Relaxed point defects in SnGe2Si (I-42d)

Each is one defect in a periodic cell, named by the atoms that it adds and removes. Nearby atoms may have rearranged, and its site needn't be the most stable one. Unless it was free, the lattice is the bulk crystal's, which may come from another functional.

One Ge vacancy (Ge23Si12Sn12, charge -4), loosely relaxed in r2SCAN:
47
Lattice="2.9186 -8.7557 -5.7879 2.9186 8.7557 -5.7879 8.7557 -2.9186 5.7879" pbc="T T T"
Sn 5.793 -2.902 -8.677
Ge 4.476 1.312 -7.351
Ge 7.354 -1.262 -7.284
Ge 4.404 -4.614 -7.198
Sn 8.717 -2.969 -5.78
Si 5.841 -0.025 -5.845
Sn 2.983 2.894 -5.832
Si 5.538 -6.106 -5.602
Sn 3.399 -8.382 -5.369
Ge 6.988 -4.482 -4.392
Ge 13.035 -4.275 -4.44
Ge 4.558 -1.455 -4.353
Ge 10.421 -1.475 -4.371
Ge 7.091 1.457 -4.364
Ge 4.57 4.399 -4.334
Sn 3.199 -6.041 -3.277
Si 5.58 -8.56 -3.122
Sn 8.689 -5.857 -2.882
Si 5.822 -2.955 -2.909
Si 11.703 -2.936 -2.921
Sn 2.915 -0.015 -2.859
Sn 8.759 -0.003 -2.917
Si 5.818 2.9 -2.894
Ge 7.215 -7.608 -1.507
Ge 4.327 -4.278 -1.519
Ge 10.212 -4.194 -1.464
Ge 7.282 -1.66 -1.456
Ge 7.313 4.181 -1.46
Ge 4.305 1.706 -1.388
Ge 10.225 1.653 -1.443
Ge 10.351 -10.072 -1.322
Ge 1.397 -1.573 -1.319
Si 8.782 -8.732 -0.032
Sn 5.868 -5.851 -0.044
Sn 11.643 -5.871 0.005
Si 2.946 -2.935 -0.038
Si 8.76 -2.917 -0.009
Sn 5.795 -0.005 -0.007
Si 8.781 2.938 0.01
Ge 10.037 -1.443 1.445
Ge 7.47 1.474 1.441
Ge 10.015 -7.324 1.535
Ge 7.459 -4.346 1.467
Ge 4.108 -1.423 1.495
Si 8.764 -5.78 2.918
Sn 5.852 -2.833 2.946
Si 8.739 0.02 2.897

One Ge vacancy (Ge23Si12Sn12, charge +2), loosely relaxed in r2SCAN:
47
Lattice="2.9186 -8.7557 -5.7879 2.9186 8.7557 -5.7879 8.7557 -2.9186 5.7879" pbc="T T T"
Sn 5.768 2.799 -8.794
Sn 5.874 -2.919 -8.686
Si 8.679 -0.135 -8.69
Ge 4.305 -4.562 -7.327
Ge 7.255 -1.308 -7.181
Ge 4.339 1.249 -7.227
Si 5.669 -5.959 -5.917
Si 5.79 -0.014 -5.771
Si 11.636 0 -5.796
Sn 8.738 2.899 -5.787
Sn 2.928 2.953 -5.78
Si 5.854 5.812 -5.778
Sn 8.717 -3.019 -5.749
Sn 3.554 -8.141 -5.292
Ge 6.95 -4.522 -4.368
Ge 13.112 -4.237 -4.366
Ge 4.525 -1.52 -4.37
Ge 10.366 -1.465 -4.349
Ge 7.089 1.432 -4.339
Ge 4.596 4.361 -4.325
Sn 8.726 -5.87 -2.944
Si 5.801 -2.962 -2.926
Si 11.675 -2.914 -2.921
Sn 2.901 -0.023 -2.943
Sn 8.738 -0.004 -2.891
Si 5.853 2.905 -2.887
Ge 7.227 -7.509 -1.538
Ge 4.337 -4.274 -1.531
Ge 10.187 -4.207 -1.519
Ge 7.266 -1.679 -1.481
Ge 4.347 1.611 -1.508
Ge 10.225 1.648 -1.464
Ge 7.309 4.191 -1.452
Ge 10.335 -10.02 -1.326
Ge 1.492 -1.513 -1.292
Sn 11.629 -5.852 -0.052
Si 8.745 -2.924 -0.055
Sn 5.842 0.016 -0.041
Si 8.852 2.996 -0.016
Ge 9.973 -7.261 1.437
Ge 7.504 -4.385 1.421
Ge 4.233 -1.477 1.44
Ge 10.016 -1.479 1.405
Ge 7.51 1.509 1.389
Si 8.724 -0.018 2.835
Si 8.775 -5.744 2.997
Sn 5.926 -2.911 2.989

One Ge vacancy (Ge23Si12Sn12, charge -2), loosely relaxed in r2SCAN:
47
Lattice="2.9186 -8.7557 -5.7879 2.9186 8.7557 -5.7879 8.7557 -2.9186 5.7879" pbc="T T T"
Sn 5.781 -2.88 -8.716
Si 8.581 0.17 -8.654
Ge 4.43 1.28 -7.305
Ge 4.422 -4.594 -7.243
Ge 7.289 -1.277 -7.234
Sn 8.737 -2.951 -5.762
Si 5.797 -0.028 -5.789
Sn 2.961 2.922 -5.819
Si 5.6 -6.07 -5.668
Sn 3.224 -8.419 -5.482
Ge 12.989 -4.279 -4.466
Ge 7.001 -4.458 -4.423
Ge 10.424 -1.468 -4.361
Ge 7.093 1.451 -4.359
Ge 4.547 -1.483 -4.325
Ge 4.568 4.416 -4.346
Sn 3.272 -6.214 -3.117
Sn 8.71 -5.83 -2.915
Si 5.826 -2.97 -2.902
Si 11.693 -2.956 -2.911
Sn 2.906 -0.009 -2.871
Sn 8.751 -0.008 -2.908
Si 5.823 2.917 -2.916
Ge 4.334 -4.267 -1.508
Ge 10.205 -4.201 -1.464
Ge 7.269 -1.665 -1.452
Ge 10.222 1.656 -1.461
Ge 7.292 4.21 -1.481
Ge 10.283 -10.046 -1.412
Ge 7.284 -7.502 -1.432
Ge 1.394 -1.568 -1.354
Ge 4.319 1.716 -1.443
Si 8.809 -8.757 0.003
Sn 11.677 -5.878 -0.015
Sn 5.851 -5.814 0.005
Si 2.913 -2.914 -0.046
Si 8.757 -2.918 -0.009
Sn 5.789 0.025 -0.025
Si 8.761 2.945 -0.009
Ge 4.07 -1.353 1.443
Ge 10.032 -1.443 1.437
Ge 7.468 1.479 1.419
Ge 10.145 -7.398 1.509
Ge 7.511 -4.379 1.461
Si 8.822 -5.846 2.924
Sn 5.84 -2.846 2.91
Si 8.743 0.03 2.883

One Ge vacancy (Ge23Si12Sn12, charge -3, atomic moments summing to 0.6 μB), loosely relaxed in r2SCAN:
47
Lattice="2.9186 -8.7557 -5.7879 2.9186 8.7557 -5.7879 8.7557 -2.9186 5.7879" pbc="T T T"
Sn 5.778 -2.891 -8.702
Ge 7.311 -1.278 -7.256
Ge 4.444 1.31 -7.324
Ge 4.408 -4.601 -7.225
Sn 8.727 -2.953 -5.763
Si 5.814 -0.021 -5.824
Sn 2.962 2.905 -5.816
Si 5.575 -6.083 -5.647
Sn 3.354 -8.405 -5.408
Ge 13.019 -4.266 -4.463
Ge 6.998 -4.469 -4.41
Ge 10.427 -1.467 -4.364
Ge 7.098 1.452 -4.367
Ge 4.556 -1.469 -4.344
Ge 4.568 4.41 -4.34
Sn 3.218 -6.087 -3.18
Si 5.626 -8.617 -3.009
Sn 8.7 -5.845 -2.901
Si 5.827 -2.963 -2.907
Si 11.704 -2.945 -2.918
Sn 2.911 -0.02 -2.863
Sn 8.76 -0.003 -2.909
Si 5.825 2.907 -2.911
Ge 7.241 -7.556 -1.487
Ge 4.33 -4.258 -1.503
Ge 10.21 -4.195 -1.466
Ge 7.276 -1.66 -1.454
Ge 7.296 4.198 -1.467
Ge 4.315 1.711 -1.423
Ge 10.225 1.661 -1.446
Ge 10.321 -10.066 -1.347
Ge 1.388 -1.576 -1.339
Si 8.788 -8.739 -0.017
Sn 11.657 -5.874 -0.006
Sn 5.859 -5.831 -0.029
Si 2.926 -2.924 -0.047
Si 8.757 -2.919 -0.009
Sn 5.789 0.008 -0.016
Si 8.77 2.946 0.004
Ge 7.47 1.473 1.43
Ge 10.067 -7.352 1.52
Ge 7.488 -4.371 1.463
Ge 4.106 -1.412 1.466
Ge 10.028 -1.447 1.451
Si 8.792 -5.814 2.916
Sn 5.857 -2.848 2.935
Si 8.733 0.016 2.899

One Ge vacancy (Ge23Si12Sn12, charge +1, atomic moments summing to 0.5 μB), relaxed in r2SCAN:
47
Lattice="2.9186 -8.7557 -5.7879 2.9186 8.7557 -5.7879 8.7557 -2.9186 5.7879" pbc="T T T"
Sn 5.758 2.769 -8.803
Sn 5.829 -2.894 -8.719
Si 8.656 -0.134 -8.706
Ge 4.351 -4.561 -7.331
Ge 7.249 -1.323 -7.198
Ge 4.328 1.237 -7.225
Si 5.652 -6.009 -5.897
Sn 8.706 -3.017 -5.754
Si 5.79 -0.025 -5.773
Si 11.63 -0.001 -5.791
Sn 8.739 2.89 -5.788
Sn 2.93 2.952 -5.782
Si 5.857 5.808 -5.784
Sn 3.625 -8.074 -5.268
Ge 6.952 -4.533 -4.389
Ge 13.114 -4.188 -4.429
Ge 4.528 -1.527 -4.366
Ge 10.361 -1.479 -4.348
Ge 7.085 1.433 -4.343
Ge 4.585 4.381 -4.324
Sn 8.718 -5.874 -2.941
Si 5.802 -2.98 -2.928
Si 11.667 -2.942 -2.922
Sn 2.914 -0.013 -2.938
Sn 8.738 -0.005 -2.889
Si 5.854 2.914 -2.897
Ge 7.221 -7.521 -1.546
Ge 4.331 -4.286 -1.539
Ge 10.181 -4.217 -1.506
Ge 7.264 -1.687 -1.478
Ge 4.361 1.637 -1.509
Ge 10.218 1.659 -1.454
Ge 7.31 4.193 -1.45
Ge 10.354 -10.008 -1.311
Ge 1.499 -1.493 -1.286
Sn 11.64 -5.871 -0.055
Si 8.748 -2.929 -0.044
Sn 5.839 0.014 -0.04
Si 8.842 2.996 0.007
Ge 9.972 -7.262 1.443
Ge 7.5 -4.381 1.427
Ge 4.231 -1.481 1.444
Ge 10.017 -1.469 1.41
Ge 7.502 1.502 1.397
Si 8.73 -0.005 2.85
Si 8.777 -5.739 3.005
Sn 5.934 -2.904 3.006

One Ge vacancy (Ge23Si12Sn12, charge -1, atomic moments summing to 0.5 μB), loosely relaxed in r2SCAN:
47
Lattice="2.9186 -8.7557 -5.7879 2.9186 8.7557 -5.7879 8.7557 -2.9186 5.7879" pbc="T T T"
Sn 5.78 -2.907 -8.699
Si 8.633 0.027 -8.723
Ge 4.441 1.292 -7.328
Ge 4.419 -4.599 -7.208
Ge 7.278 -1.288 -7.242
Sn 8.768 -2.932 -5.772
Si 5.805 -0.01 -5.801
Sn 2.965 2.918 -5.823
Si 5.626 -6 -5.583
Sn 3.185 -8.487 -5.413
Ge 7.043 -4.401 -4.411
Ge 12.963 -4.31 -4.434
Ge 10.426 -1.443 -4.369
Ge 4.549 -1.461 -4.326
Ge 7.082 1.456 -4.349
Ge 4.565 4.395 -4.335
Sn 3.161 -6.105 -3.209
Sn 8.728 -5.812 -2.916
Si 5.842 -2.938 -2.907
Si 11.687 -2.937 -2.916
Sn 2.914 0.012 -2.854
Sn 8.75 0.001 -2.912
Si 5.807 2.906 -2.886
Ge 4.344 -4.276 -1.558
Ge 7.258 -7.5 -1.507
Ge 10.211 -4.179 -1.464
Ge 10.221 1.649 -1.456
Ge 7.291 4.192 -1.466
Ge 10.294 -10.049 -1.391
Ge 7.282 -1.651 -1.45
Ge 4.3 1.715 -1.382
Ge 1.418 -1.567 -1.348
Si 2.909 -2.956 -0.054
Si 8.785 -8.739 -0.026
Sn 5.83 -5.837 -0.021
Sn 11.679 -5.847 -0.018
Si 8.758 -2.913 -0.007
Sn 5.81 0.021 -0.013
Si 8.761 2.921 0.003
Ge 7.501 -4.39 1.433
Ge 4.134 -1.441 1.409
Ge 10.042 -1.447 1.439
Ge 7.473 1.467 1.447
Ge 10.076 -7.324 1.46
Si 8.793 -5.817 2.94
Sn 5.864 -2.891 2.93
Si 8.764 0.012 2.905

One Si vacancy (Ge24Si11Sn12, charge -4), relaxed in r2SCAN:
47
Lattice="2.9186 -8.7557 -5.7879 2.9186 8.7557 -5.7879 8.7557 -2.9186 5.7879" pbc="T T T"
Sn 5.848 -0.012 -11.54
Si 8.723 -0.08 -8.655
Sn 5.925 -2.83 -8.607
Sn 5.753 2.838 -8.582
Ge 4.376 -4.518 -7.221
Ge 7.099 -0.997 -7.024
Ge 4.565 1.006 -6.993
Sn 8.685 -2.846 -5.892
Sn 2.982 2.871 -5.884
Si 5.824 -5.842 -5.789
Si 11.647 -0.005 -5.786
Si 5.845 5.803 -5.801
Sn 3.004 -2.842 -5.665
Sn 8.667 2.819 -5.671
Ge 6.781 1.187 -4.581
Ge 4.86 -1.226 -4.536
Ge 4.576 -7.287 -4.289
Ge 12.921 -4.379 -4.282
Ge 7.098 -4.349 -4.347
Ge 10.361 -1.482 -4.348
Ge 4.542 4.37 -4.324
Sn 2.995 -0.062 -2.977
Sn 8.674 0.079 -3.01
Si 5.89 2.858 -2.968
Sn 8.738 -5.814 -2.872
Si 5.775 -2.89 -2.93
Si 11.718 -2.822 -2.864
Si 11.671 2.905 -2.893
Sn 8.753 5.815 -2.893
Ge 7.328 -1.669 -1.499
Ge 1.48 -1.639 -1.456
Ge 10.189 1.627 -1.452
Ge 4.371 1.664 -1.474
Ge 10.223 -10.022 -1.434
Ge 7.26 -7.49 -1.442
Ge 4.407 -4.238 -1.441
Ge 10.271 -4.182 -1.442
Ge 7.249 4.17 -1.436
Si 8.777 -2.913 -0.014
Sn 5.864 -0.008 -0.047
Si 8.762 2.939 -0.009
Ge 7.493 -4.396 1.423
Ge 4.2 -1.454 1.427
Ge 10.06 -1.442 1.447
Ge 10.04 -7.311 1.454
Ge 7.484 1.476 1.452
Si 8.773 0.01 2.892

One Si vacancy (Ge24Si11Sn12, charge -3, atomic moments summing to 0.6 μB), loosely relaxed in r2SCAN:
47
Lattice="2.9186 -8.7557 -5.7879 2.9186 8.7557 -5.7879 8.7557 -2.9186 5.7879" pbc="T T T"
Sn 5.848 -0.008 -11.546
Si 8.723 -0.046 -8.667
Sn 5.891 -2.859 -8.637
Sn 5.783 2.86 -8.604
Ge 4.366 -4.519 -7.217
Ge 7.08 -1.006 -7.105
Ge 4.589 1 -7.076
Sn 8.672 -2.829 -5.853
Si 5.833 -5.831 -5.803
Si 11.652 -0.002 -5.786
Sn 3.007 2.84 -5.835
Si 5.843 5.803 -5.797
Sn 3.002 -2.845 -5.651
Sn 8.669 2.826 -5.666
Ge 6.802 1.197 -4.564
Ge 4.841 -1.199 -4.546
Ge 4.581 -7.271 -4.317
Ge 12.922 -4.391 -4.312
Ge 7.085 -4.34 -4.344
Ge 10.367 -1.459 -4.335
Ge 4.57 4.359 -4.318
Sn 2.991 -0.07 -2.959
Sn 8.676 0.077 -2.978
Sn 8.736 -5.811 -2.872
Si 5.77 -2.871 -2.929
Si 11.708 -2.872 -2.874
Si 5.898 2.858 -2.945
Si 11.673 2.905 -2.882
Sn 8.761 5.821 -2.894
Ge 7.318 -1.669 -1.488
Ge 4.374 1.66 -1.473
Ge 10.226 -10.019 -1.437
Ge 7.257 -7.476 -1.437
Ge 4.416 -4.224 -1.44
Ge 10.259 -4.194 -1.433
Ge 1.477 -1.643 -1.447
Ge 10.208 1.609 -1.449
Ge 7.262 4.185 -1.442
Si 8.774 -2.915 -0.008
Sn 5.847 -0.011 -0.032
Si 8.756 2.919 -0.001
Ge 7.494 -4.401 1.423
Ge 4.189 -1.466 1.44
Ge 10.029 -7.306 1.453
Ge 10.057 -1.459 1.46
Ge 7.472 1.469 1.456
Si 8.772 0.014 2.894

One Sn vacancy (Ge24Si12Sn11, charge -4), relaxed in r2SCAN:
47
Lattice="2.9186 -8.7557 -5.7879 2.9186 8.7557 -5.7879 8.7557 -2.9186 5.7879" pbc="T T T"
Sn 5.758 -2.838 -8.809
Ge 4.4 -4.554 -7.282
Ge 7.297 -1.276 -7.292
Ge 4.374 1.276 -7.293
Si 5.761 -5.894 -5.774
Sn 8.755 -2.914 -5.804
Si 5.823 -0.011 -5.83
Sn 2.93 2.905 -5.777
Ge 4.312 -7.617 -4.717
Ge 13.192 -4.084 -4.668
Ge 7.079 -4.402 -4.362
Ge 10.432 -1.446 -4.354
Ge 7.099 1.456 -4.356
Ge 4.532 -1.428 -4.317
Ge 4.585 4.404 -4.335
Sn 3 -5.938 -3.055
Si 5.781 -8.699 -3.002
Si 11.727 -2.983 -2.991
Sn 8.749 -5.852 -2.891
Si 5.819 -2.932 -2.905
Sn 8.768 0 -2.891
Si 5.839 2.919 -2.897
Sn 2.813 -0.082 -2.767
Ge 7.275 -7.534 -1.457
Ge 4.345 -4.233 -1.472
Ge 10.229 -4.167 -1.461
Ge 4.353 1.654 -1.451
Ge 7.337 4.196 -1.463
Ge 7.278 -1.653 -1.43
Ge 10.229 1.681 -1.441
Ge 10.516 -10.201 -1.115
Ge 1.2 -1.429 -1.072
Si 8.812 -8.787 -0.073
Si 2.89 -2.891 -0.055
Sn 11.663 -5.863 0.005
Sn 5.876 -5.823 -0.005
Si 8.754 -2.929 0.017
Sn 5.813 0.006 0.042
Si 8.817 2.993 0.033
Ge 7.533 1.481 1.438
Ge 9.985 -7.314 1.481
Ge 7.498 -4.373 1.525
Ge 4.191 -1.518 1.502
Ge 10.012 -1.457 1.497
Si 8.858 -5.776 2.977
Sn 5.957 -2.805 3.026
Si 8.684 -0.027 2.952

One Sn vacancy (Ge24Si12Sn11, charge -3, atomic moments summing to 0.6 μB), loosely relaxed in r2SCAN:
47
Lattice="2.9186 -8.7557 -5.7879 2.9186 8.7557 -5.7879 8.7557 -2.9186 5.7879" pbc="T T T"
Sn 5.764 -2.819 -8.815
Ge 4.42 -4.537 -7.28
Ge 7.297 -1.275 -7.287
Ge 4.376 1.272 -7.292
Si 5.779 -5.887 -5.767
Sn 2.915 -2.946 -5.781
Sn 8.757 -2.92 -5.8
Si 5.82 -0.013 -5.824
Sn 2.937 2.91 -5.792
Ge 4.311 -7.591 -4.723
Ge 13.185 -4.069 -4.686
Ge 7.084 -4.396 -4.358
Ge 7.096 1.454 -4.358
Ge 10.42 -1.462 -4.332
Ge 4.538 -1.438 -4.318
Ge 4.576 4.408 -4.338
Si 5.778 -8.699 -2.982
Sn 3.007 -5.934 -3.031
Si 11.73 -2.994 -2.975
Sn 8.76 -5.84 -2.886
Si 5.821 -2.932 -2.898
Sn 8.759 0.004 -2.886
Si 5.836 2.918 -2.899
Sn 2.83 -0.077 -2.778
Ge 7.3 -7.533 -1.471
Ge 4.346 -4.228 -1.469
Ge 4.355 1.658 -1.453
Ge 10.234 -4.17 -1.449
Ge 7.281 -1.654 -1.43
Ge 10.225 1.677 -1.444
Ge 7.322 4.171 -1.444
Ge 10.426 -10.168 -1.203
Ge 1.205 -1.431 -1.12
Si 8.798 -8.785 -0.006
Sn 5.872 -5.832 -0.001
Si 2.886 -2.887 -0.036
Si 8.755 -2.926 0.016
Sn 5.815 0.003 0.034
Si 8.825 2.975 0.054
Ge 7.514 1.468 1.449
Ge 10.011 -7.308 1.499
Ge 7.5 -4.383 1.505
Ge 4.182 -1.494 1.494
Ge 10.034 -1.461 1.48
Si 8.84 -5.783 2.971
Sn 5.921 -2.861 3.006
Si 8.732 -0.028 2.951

One interstitial Ge atom (Ge25Si12Sn12, charge -2), loosely relaxed in r2SCAN:
49
Lattice="2.9186 -8.7557 -5.7879 2.9186 8.7557 -5.7879 8.7557 -2.9186 5.7879" pbc="T T T"
Sn 5.811 -0.031 -11.5
Sn 5.852 -2.997 -8.791
Si 8.769 -0.033 -8.65
Ge 7.246 -1.304 -7.254
Ge 4.408 -4.563 -7.219
Ge 4.371 1.293 -7.226
Si 5.794 -0.019 -5.86
Si 5.855 -5.841 -5.765
Sn 2.958 -2.898 -5.791
Sn 8.74 -2.936 -5.839
Sn 8.783 2.918 -5.698
Si 5.882 5.772 -5.731
Sn 3.066 2.795 -5.585
Ge 10.393 -1.478 -4.37
Ge 7.057 1.395 -4.38
Ge 4.603 -7.318 -4.309
Ge 7.116 -4.363 -4.318
Ge 4.578 -1.428 -4.318
Ge 12.866 -4.306 -4.177
Ge 4.785 4.276 -4.203
Sn 8.732 -0.071 -2.962
Sn 2.961 -5.836 -2.871
Si 5.852 -2.904 -2.892
Sn 8.813 5.781 -2.867
Sn 8.733 -5.828 -2.845
Si 11.611 -2.815 -2.838
Sn 2.922 -0.067 -2.775
Si 5.994 2.856 -2.803
Ge 9.443 2.333 -2.386
Ge 10.235 -10.05 -1.408
Ge 7.284 -7.495 -1.395
Ge 4.43 -4.186 -1.414
Ge 10.211 -4.149 -1.416
Ge 7.29 -1.616 -1.442
Ge 4.403 1.655 -1.42
Ge 1.404 -1.766 -1.34
Ge 7.402 4.127 -1.334
Ge 11.098 2.266 -0.277
Si 8.777 -8.771 0.006
Si 8.787 -2.818 -0.031
Sn 5.843 0.007 0.058
Si 8.827 2.871 0.172
Ge 10.086 -7.325 1.432
Ge 7.618 -4.323 1.411
Ge 4.215 -1.496 1.503
Ge 10.057 -1.497 1.536
Ge 7.488 1.451 1.546
Si 8.787 -5.903 2.849
Si 8.774 -0.024 2.942

One interstitial Ge atom (Ge25Si12Sn12, charge -4), loosely relaxed in r2SCAN:
49
Lattice="2.9186 -8.7557 -5.7879 2.9186 8.7557 -5.7879 8.7557 -2.9186 5.7879" pbc="T T T"
Sn 5.898 -2.999 -8.732
Si 8.763 -0.105 -8.708
Ge 4.489 -4.693 -7.268
Ge 4.414 1.213 -7.294
Ge 7.308 -1.336 -7.239
Sn 2.955 2.874 -5.854
Si 5.94 -5.874 -5.846
Sn 8.814 -2.974 -5.801
Si 5.85 -0.065 -5.824
Sn 8.749 2.901 -5.731
Ge 4.664 -7.341 -4.407
Ge 12.973 -4.458 -4.413
Ge 7.081 -4.364 -4.373
Ge 4.593 -1.587 -4.427
Ge 10.473 -1.484 -4.373
Ge 4.646 4.332 -4.413
Ge 7.128 1.376 -4.332
Ge 11.032 -6.397 -3.316
Sn 2.978 -5.885 -2.979
Si 5.91 -2.907 -2.955
Sn 3.042 -0.062 -2.992
Si 11.686 -2.985 -2.936
Sn 8.775 -0.121 -2.863
Si 5.867 2.865 -2.938
Sn 8.788 5.789 -2.896
Sn 8.574 -5.831 -2.831
Ge 10.321 1.661 -1.572
Ge 10.272 -10.005 -1.509
Ge 4.452 -4.222 -1.526
Ge 1.555 -1.663 -1.516
Ge 4.426 1.596 -1.501
Ge 7.215 -7.545 -1.388
Ge 10.113 -4.073 -1.425
Ge 7.343 4.093 -1.442
Ge 7.09 -1.505 -1.306
Sn 11.697 -5.858 -0.258
Si 2.99 -2.961 -0.08
Sn 0.063 -0.023 -0.067
Si 8.789 -8.787 -0.048
Si 8.731 -2.784 -0.034
Si 8.753 2.725 -0.007
Ge 7.974 0.404 0.391
Sn 5.431 0.78 0.772
Ge 10.122 -7.298 1.327
Ge 7.57 -4.359 1.411
Ge 4.253 -1.514 1.39
Ge 10.079 -1.469 1.492
Si 8.89 -5.856 2.781
Si 8.745 0.058 2.788

One interstitial Ge atom (Ge25Si12Sn12, charge +1, atomic moments summing to 0.5 μB), loosely relaxed in r2SCAN:
49
Lattice="2.9186 -8.7557 -5.7879 2.9186 8.7557 -5.7879 8.7557 -2.9186 5.7879" pbc="T T T"
Ge 5.979 -0.19 -8.795
Sn 5.885 -3.013 -8.697
Ge 4.348 -4.549 -7.222
Ge 4.366 1.298 -7.187
Ge 7.453 -1.372 -7.06
Si 5.912 -5.744 -5.861
Sn 2.922 -2.884 -5.773
Si 5.873 -0.011 -5.766
Sn 8.889 -3.022 -5.628
Ge 4.649 -7.212 -4.402
Ge 12.885 -4.383 -4.395
Ge 4.624 4.362 -4.373
Ge 7.113 -4.39 -4.284
Ge 4.581 -1.444 -4.321
Ge 10.452 -1.413 -4.28
Ge 7.135 1.464 -4.325
Si 5.852 -8.78 -2.903
Sn 8.765 -5.855 -2.854
Sn 2.93 -5.765 -2.9
Si 5.855 -2.898 -2.89
Si 11.667 -2.91 -2.88
Sn 2.929 0.028 -2.901
Sn 8.765 0.007 -2.877
Si 5.855 2.921 -2.917
Ge 10.193 -9.978 -1.469
Ge 1.499 -1.673 -1.482
Ge 4.407 1.669 -1.463
Ge 10.232 1.666 -1.45
Ge 7.31 4.196 -1.471
Ge 7.294 -7.502 -1.427
Ge 4.424 -4.172 -1.429
Ge 10.204 -4.171 -1.426
Ge 7.301 -1.633 -1.431
Si 8.729 2.883 -0.062
Si 8.754 -8.752 0.003
Sn 5.86 -5.835 0.012
Si 2.943 -2.915 -0.023
Si 8.751 -2.901 0.003
Sn 5.842 0.022 0.004
Sn 11.633 0.044 0.038
Ge 10.011 -7.272 1.433
Ge 4.185 -1.456 1.437
Ge 7.489 -4.353 1.454
Ge 10.008 -1.452 1.469
Ge 7.49 1.477 1.453
Si 8.756 -5.823 2.874
Sn 5.833 -2.892 2.88
Si 8.754 0.021 2.879
Sn 8.806 -2.888 5.665

One interstitial Ge atom (Ge25Si12Sn12, charge -1, atomic moments summing to 0.5 μB), loosely relaxed in r2SCAN:
49
Lattice="2.9186 -8.7557 -5.7879 2.9186 8.7557 -5.7879 8.7557 -2.9186 5.7879" pbc="T T T"
Sn 5.846 -0.01 -11.522
Sn 5.892 -2.97 -8.697
Si 8.778 -0.016 -8.659
Sn 5.863 2.905 -8.647
Ge 4.404 -4.563 -7.198
Ge 7.283 -1.266 -7.225
Ge 4.386 1.243 -7.232
Si 5.862 -5.843 -5.767
Sn 2.935 -2.921 -5.753
Sn 8.712 -2.9 -5.767
Si 5.806 -0.029 -5.828
Si 11.69 -0.016 -5.769
Sn 3.022 2.787 -5.676
Sn 8.771 2.895 -5.732
Si 5.861 5.785 -5.729
Ge 7.084 1.372 -4.351
Ge 4.603 -7.303 -4.306
Ge 7.113 -4.39 -4.293
Ge 4.593 -1.464 -4.318
Ge 10.423 -1.493 -4.339
Ge 12.935 -4.356 -4.226
Ge 4.7 4.273 -4.237
Sn 8.775 -5.843 -2.857
Si 5.84 -2.936 -2.867
Si 11.652 -2.891 -2.852
Sn 8.752 -0.101 -2.904
Sn 2.974 -0.016 -2.83
Si 5.964 2.872 -2.825
Sn 8.784 5.815 -2.846
Ge 9.335 2.362 -2.372
Ge 10.241 -10.031 -1.406
Ge 7.308 -7.496 -1.414
Ge 4.397 -4.2 -1.399
Ge 10.224 -4.176 -1.407
Ge 1.488 -1.675 -1.386
Ge 7.284 -1.66 -1.417
Ge 4.425 1.661 -1.413
Ge 7.31 4.198 -1.339
Ge 11.157 2.309 -0.412
Si 8.778 -2.879 -0.006
Sn 5.854 -0.005 0.051
Si 8.79 2.926 0.088
Ge 7.548 -4.347 1.443
Ge 10.045 -7.332 1.48
Ge 4.208 -1.486 1.495
Ge 10.047 -1.502 1.517
Ge 7.525 1.446 1.501
Si 8.79 -5.864 2.895
Si 8.789 -0.018 2.933

One interstitial Ge atom (Ge25Si12Sn12, charge -3, atomic moments summing to 0.5 μB), loosely relaxed in r2SCAN:
49
Lattice="2.9186 -8.7557 -5.7879 2.9186 8.7557 -5.7879 8.7557 -2.9186 5.7879" pbc="T T T"
Sn 5.906 -2.991 -8.757
Si 8.733 -0.102 -8.686
Ge 4.475 -4.665 -7.276
Ge 4.397 1.196 -7.283
Ge 7.299 -1.354 -7.23
Si 5.913 -5.884 -5.831
Sn 8.813 -2.986 -5.793
Si 5.849 -0.063 -5.818
Sn 2.971 2.874 -5.838
Sn 8.736 2.904 -5.737
Ge 4.641 -7.342 -4.385
Ge 7.083 -4.377 -4.376
Ge 13.012 -4.414 -4.43
Ge 4.598 -1.586 -4.418
Ge 4.662 4.337 -4.41
Ge 10.444 -1.49 -4.349
Ge 7.119 1.385 -4.33
Ge 11.059 -6.341 -3.357
Sn 2.955 -5.895 -2.959
Si 5.9 -2.938 -2.95
Sn 3.057 -0.061 -2.963
Sn 8.552 -5.892 -2.879
Si 11.674 -3.004 -2.939
Si 5.869 2.871 -2.929
Sn 8.754 -0.094 -2.846
Ge 10.346 1.66 -1.579
Ge 10.235 -9.987 -1.509
Ge 4.425 -4.228 -1.519
Ge 10.091 -4.123 -1.452
Ge 1.545 -1.658 -1.516
Ge 4.426 1.611 -1.481
Ge 7.348 4.109 -1.454
Ge 7.196 -7.55 -1.384
Ge 7.077 -1.531 -1.294
Sn 11.692 -5.86 -0.215
Si 2.985 -2.942 -0.08
Sn 0.075 0.012 -0.096
Si 8.82 2.789 -0.051
Si 8.76 -8.785 -0.033
Si 8.733 -2.811 -0.034
Ge 8.095 0.428 0.379
Sn 5.524 0.711 0.706
Ge 10.115 -7.315 1.335
Ge 7.561 -4.372 1.409
Ge 4.23 -1.497 1.417
Ge 10.083 -1.481 1.49
Si 8.897 -5.848 2.766
Si 8.741 0.062 2.805
Sn 5.872 -2.963 2.88
